Relaxed surfaces of V4Na3B10F2 (R-3m)

Miller indices refer to the conventional cell with roughly a = 3.0 Å, c = 66.2 Å. A slab's termination, or an adsorbate's site, needn't be the most stable one. Unless it was free, the lattice is the bulk crystal's, which may come from another functional.

A (1 0 -1 19) slab (50 B, 10 F, 15 Na and 20 V atoms), relaxed in r2SCAN with the first 31 atoms held:
95
Lattice="2.9954 0 0 -1.4977 27.4885 0 0 0 24.9455" pbc="T T F"
B 0 20.432 10.605
B 1.498 13.017 10.74
Na 0 23.205 10.694
V 1.498 18.684 10.83
B 0 16.99 11.014
B 1.498 20.951 11.296
B 1.498 6.117 11.57
B 0 10.078 11.852
V 1.498 8.385 12.036
B 1.498 14.051 12.126
Na 0 3.863 12.171
F 1.498 2.207 12.327
B 0 6.637 12.261
V 0 12.327 12.333
B 0 18.023 12.4
Na 0 0.565 12.473
B 1.498 10.596 12.545
V 1.498 16.292 12.612
F 0 26.412 12.618
B 1.498 21.982 12.685
B 0 14.568 12.819
Na 1.498 24.756 12.774
V 0 20.234 12.909
B 1.498 18.541 13.093
B 0 22.502 13.376
B 0 7.668 13.649
B 1.498 11.629 13.932
V 0 9.935 14.116
B 0 15.602 14.206
Na 1.498 5.414 14.251
B 1.498 8.187 14.341
B 1.498 3.287 7.589
B 0 7.071 7.719
Na 0 0.676 7.796
B 0 3.673 7.893
V 1.498 5.476 8.031
B 1.498 10.983 8.021
F 0 26.491 7.965
B 1.498 7.658 8.148
Na 1.498 24.787 8.114
V 0 9.328 8.307
B 0 14.892 8.294
F 0 23.16 8.306
B 0 11.568 8.441
Na 1.498 21.517 8.414
V 1.498 13.242 8.587
B 1.498 18.754 8.645
B 1.498 15.484 8.714
V 0 17.162 8.868
B 0 19.373 9.164
B 0 4.637 9.449
B 1.498 8.58 9.746
Na 1.498 2.298 10.049
V 0 6.906 9.992
B 0 12.496 10.031
F 0 0.645 10.139
B 1.498 5.123 10.176
V 1.498 10.803 10.291
B 1.498 16.443 10.308
Na 0 26.474 10.264
B 0 9.083 10.468
F 1.498 24.843 10.452
V 0 14.741 10.566
V 1.498 13.878 14.379
F 0 3.776 14.493
B 1.498 19.536 14.478
B 0 12.176 14.637
Na 1.498 2.145 14.682
V 0 17.816 14.654
F 0 0.485 14.806
B 0 23.496 14.77
B 1.498 16.123 14.914
Na 0 26.321 14.896
V 1.498 21.713 14.954
B 0 20.039 15.2
B 1.498 23.982 15.497
B 1.498 9.246 15.782
V 1.498 11.457 16.077
B 0 13.135 16.231
B 0 9.865 16.3
V 0 15.377 16.358
Na 0 7.102 16.532
B 1.498 17.051 16.504
F 1.498 5.459 16.64
V 1.498 19.291 16.639
B 1.498 13.727 16.652
Na 0 3.832 16.832
B 0 20.961 16.797
B 0 17.636 16.924
V 0 23.143 16.915
F 1.498 2.128 16.98
Na 0 0.454 17.149
B 1.498 24.946 17.052
B 1.498 21.549 17.227
B 0 25.332 17.357

A (0001) slab (20 B, 4 F, 6 Na and 8 V atoms), relaxed in r2SCAN with the first 26 atoms held:
38
Lattice="2.9954 0 0 0 5.1882 0 0 0 36.8584" pbc="T T F"
F 0 0 11.638
F 1.498 2.594 11.638
Na 0 1.729 13.058
Na 1.498 4.324 13.058
B 0 0 15.228
B 1.498 0.865 15.225
B 1.498 2.594 15.228
B 0 3.459 15.225
V 0 1.729 16.764
V 1.498 4.324 16.764
B 0 0 18.232
B 1.498 0.865 18.232
B 1.498 2.594 18.232
B 0 3.459 18.232
V 0 1.729 19.747
V 1.498 4.324 19.747
B 0 0 21.253
B 1.498 0.865 21.253
B 1.498 2.594 21.253
B 0 3.459 21.253
V 0 1.729 22.759
V 1.498 4.324 22.759
B 0 0 24.274
B 1.498 0.865 24.274
B 1.498 2.594 24.274
B 0 3.459 24.274
Na 0 0.007 7.679
F 0 1.706 8.842
F 1.498 4.337 8.831
Na 1.498 0.895 10.215
Na 0 3.418 10.152
V 0 1.729 25.743
V 1.498 4.324 25.752
B 1.498 0.859 27.278
B 1.498 2.6 27.278
B 0 3.463 27.273
B 0 5.184 27.273
Na 0 1.729 29.293

A (0 1 -1 11) slab (50 B, 10 F, 15 Na and 20 V atoms), relaxed in r2SCAN with the first 55 atoms held:
95
Lattice="2.9954 0 0 1.4977 24.0034 0 0 0 29.893" pbc="T T F"
B 1.498 10.265 11.765
B 2.995 16.84 11.777
V 2.995 8.574 11.977
V 1.498 15.107 11.971
B 1.498 6.818 12.161
B 2.995 13.381 12.168
B 1.498 19.941 12.174
Na 2.995 22.276 12.24
Na 2.995 1.208 12.565
Na 1.498 4.144 12.89
B 2.995 6.479 12.956
B 1.498 13.038 12.962
B 2.995 19.601 12.969
V 2.995 11.313 13.159
V 1.498 17.845 13.153
B 1.498 9.579 13.352
B 2.995 16.155 13.365
F 1.498 23.237 13.596
F 1.498 2.154 13.915
B 2.995 9.237 14.146
B 1.498 15.812 14.159
V 1.498 7.546 14.358
V 2.995 14.079 14.352
B 2.995 5.79 14.542
B 1.498 12.353 14.55
B 2.995 18.913 14.555
Na 1.498 21.248 14.621
Na 1.498 0.18 14.946
Na 2.995 3.116 15.272
B 1.498 5.451 15.338
B 2.995 12.01 15.343
B 1.498 18.573 15.351
V 1.498 10.285 15.541
V 2.995 16.818 15.535
B 2.995 8.551 15.734
B 1.498 15.127 15.747
F 2.995 22.209 15.978
F 2.995 1.126 16.297
B 1.498 8.209 16.528
B 2.995 14.784 16.541
V 2.995 6.518 16.74
V 1.498 13.051 16.734
B 1.498 4.762 16.924
B 2.995 11.325 16.931
B 1.498 17.885 16.937
Na 2.995 20.22 17.003
Na 1.498 23.156 17.328
Na 1.498 2.088 17.653
B 2.995 4.423 17.719
B 1.498 10.983 17.725
B 2.995 17.545 17.732
V 2.995 9.257 17.922
V 1.498 15.79 17.916
B 1.498 7.523 18.116
B 2.995 14.099 18.128
Na 1.498 0.062 7.323
B 1.498 21.728 7.605
B 2.995 21.413 8.006
F 2.995 1.169 8.515
B 2.995 18.121 8.644
V 1.498 19.74 8.577
B 1.498 17.648 9.19
V 2.995 16.066 9.731
B 1.498 14.39 9.835
B 2.995 20.871 9.757
Na 1.498 23.303 9.807
Na 1.498 2.26 9.963
B 2.995 13.922 10.392
B 1.498 20.587 10.583
V 2.995 18.813 10.821
V 1.498 12.331 10.923
B 2.995 10.657 11.042
B 1.498 17.135 10.956
F 1.498 0.238 11.128
F 2.995 3.066 11.395
F 1.498 21.297 18.498
F 1.498 0.123 18.765
B 2.995 7.229 18.937
B 1.498 13.707 18.851
V 2.995 12.033 18.97
V 1.498 5.55 19.072
B 2.995 3.777 19.31
B 1.498 10.442 19.501
Na 2.995 22.103 19.93
Na 2.995 1.061 20.086
B 1.498 3.493 20.136
B 2.995 9.973 20.058
V 1.498 8.297 20.162
B 2.995 6.715 20.703
B 1.498 6.242 21.249
V 2.995 4.624 21.316
F 1.498 23.194 21.377
B 1.498 2.95 21.887
B 2.995 2.636 22.288
Na 1.498 0.299 22.57

A (01-18) slab (50 B, 10 F, 15 Na and 20 V atoms), relaxed in r2SCAN with the first 55 atoms held:
95
Lattice="2.9954 0 0 0 23.0986 0 0 0 30.4364" pbc="T T F"
V 0 12.6 11.761
F 1.498 4.254 11.86
F 0 7.191 11.876
V 1.498 21.943 11.975
B 1.498 10.873 12.125
B 1.498 17.142 12.28
B 0 20.284 12.36
V 0 15.446 12.654
B 0 10.617 12.951
B 1.498 13.742 13.026
Na 1.498 2.381 13.085
Na 0 5.334 13.105
Na 1.498 8.288 13.126
B 1.498 20.025 13.185
B 0 0.051 13.26
V 0 18.32 13.557
B 0 13.483 13.851
B 1.498 16.624 13.93
B 1.498 22.894 14.086
V 1.498 11.823 14.236
F 0 3.477 14.335
F 1.498 6.414 14.351
V 0 21.167 14.45
B 0 10.096 14.6
B 0 16.365 14.755
B 1.498 19.507 14.835
V 1.498 14.669 15.129
B 1.498 9.84 15.426
B 0 12.965 15.501
Na 0 1.604 15.56
Na 1.498 4.557 15.58
Na 0 7.511 15.601
B 0 19.248 15.66
B 1.498 22.373 15.735
V 1.498 17.544 16.032
B 1.498 12.706 16.326
B 0 15.847 16.406
B 0 22.117 16.561
V 0 11.046 16.711
F 1.498 2.7 16.81
F 0 5.637 16.826
V 1.498 20.39 16.925
B 1.498 9.319 17.075
B 1.498 15.589 17.231
B 0 18.73 17.31
V 0 13.893 17.604
B 0 9.063 17.901
Na 1.498 0.827 18.035
B 1.498 12.188 17.976
Na 0 3.78 18.056
Na 1.498 6.734 18.076
B 1.498 18.471 18.135
B 0 21.596 18.21
V 0 16.767 18.507
B 0 11.929 18.801
B 0 21.586 7.645
Na 1.498 3.831 8.111
B 1.498 21.371 8.131
B 0 1.481 8.574
V 0 19.755 8.796
B 1.498 18.127 9.044
B 1.498 1.316 9.05
F 0 5.034 9.19
V 0 22.627 9.522
B 0 17.712 9.619
B 1.498 20.96 9.875
V 1.498 16.201 10.326
Na 1.498 6.232 10.513
Na 0 3.218 10.62
B 0 14.555 10.565
B 0 20.745 10.715
B 1.498 0.826 10.77
B 1.498 14.127 11.155
V 1.498 19.066 11.162
B 0 17.384 11.438
B 0 0.562 11.596
B 1.498 21.193 18.951
V 1.498 10.305 19.125
B 1.498 15.226 19.094
V 0 19.731 19.196
F 0 2.032 19.406
F 1.498 4.88 19.386
B 0 8.569 19.546
B 0 14.79 19.686
V 1.498 13.137 19.926
B 1.498 8.369 20.395
Na 0 5.953 20.604
B 0 11.627 20.626
Na 1.498 2.996 20.747
B 1.498 11.211 21.221
V 0 9.609 21.456
F 0 4.213 22.077
B 1.498 8.007 22.196
B 0 7.736 22.633
Na 1.498 5.446 23.151

A (01-15) slab (50 B, 10 F, 15 Na and 20 V atoms), relaxed in r2SCAN:
95
Lattice="2.9954 0 0 1.4977 22.4585 0 0 0 29.779" pbc="T T F"
Na 1.498 6.198 7.34
B 2.995 1.07 7.689
B 1.498 0.887 8.198
B 2.995 4.032 8.214
F 2.995 7.55 8.206
B 1.498 3.956 8.743
V 1.498 21.845 9.042
Na 1.498 8.841 9.326
B 2.995 20.258 9.45
V 2.995 2.294 9.452
B 1.498 0.684 9.989
Na 2.995 6.012 9.979
B 1.498 19.901 10.053
V 2.995 15.468 10.414
B 1.498 3.719 10.521
F 2.995 9.994 10.476
B 1.498 14.047 10.815
B 2.995 0.57 10.851
V 2.995 18.528 10.928
F 1.498 7.244 11.021
B 1.498 16.863 11.244
B 2.995 3.564 11.375
Na 1.498 11.335 11.484
V 2.995 21.422 11.473
B 2.995 13.703 11.577
B 1.498 19.784 11.917
V 1.498 1.905 11.967
Na 2.995 8.48 12.142
B 2.995 16.674 12.168
B 2.995 0.28 12.545
Na 1.498 5.567 12.616
V 1.498 15.051 12.775
B 2.995 19.623 12.783
B 2.995 3.252 13.086
F 1.498 9.681 13.281
B 2.995 13.336 13.269
V 1.498 17.983 13.324
B 1.498 0.132 13.38
F 2.995 6.784 13.746
B 1.498 3.104 13.948
B 2.995 16.339 13.875
V 1.498 20.933 13.936
B 1.498 13.188 14.135
Na 2.995 10.878 14.442
V 2.995 1.42 14.484
B 2.995 19.298 14.472
B 1.498 16.163 14.713
Na 1.498 7.983 14.89
B 2.995 22.262 15.066
Na 2.995 5.088 15.337
V 2.995 14.546 15.295
B 1.498 19.126 15.307
B 1.498 2.778 15.644
B 1.498 12.862 15.831
V 2.995 17.492 15.843
B 1.498 22.086 15.904
F 2.995 9.182 16.033
B 1.498 15.834 16.399
B 2.995 2.63 16.51
F 1.498 6.286 16.498
V 2.995 20.441 16.455
B 2.995 12.715 16.693
V 1.498 0.915 17.004
B 1.498 18.802 16.996
Na 1.498 10.4 17.163
B 2.995 15.686 17.234
Na 2.995 7.486 17.637
B 1.498 21.751 17.611
V 1.498 14.061 17.812
B 2.995 18.641 17.862
B 2.995 2.263 18.202
Na 1.498 4.631 18.295
V 1.498 17.003 18.306
B 2.995 12.402 18.404
B 2.995 21.562 18.535
F 1.498 8.723 18.758
B 2.995 15.397 18.928
V 1.498 19.896 18.851
B 1.498 1.92 18.964
F 2.995 5.972 19.303
B 1.498 12.248 19.258
V 2.995 0.499 19.365
B 2.995 18.524 19.726
Na 2.995 9.954 19.8
B 1.498 15.282 19.79
V 2.995 13.673 20.327
B 1.498 18.167 20.329
Na 1.498 7.126 20.453
V 2.995 16.58 20.737
B 1.498 12.01 21.036
F 2.995 8.416 21.573
B 2.995 11.935 21.565
B 1.498 15.079 21.581
B 2.995 14.896 22.09
Na 1.498 9.768 22.439
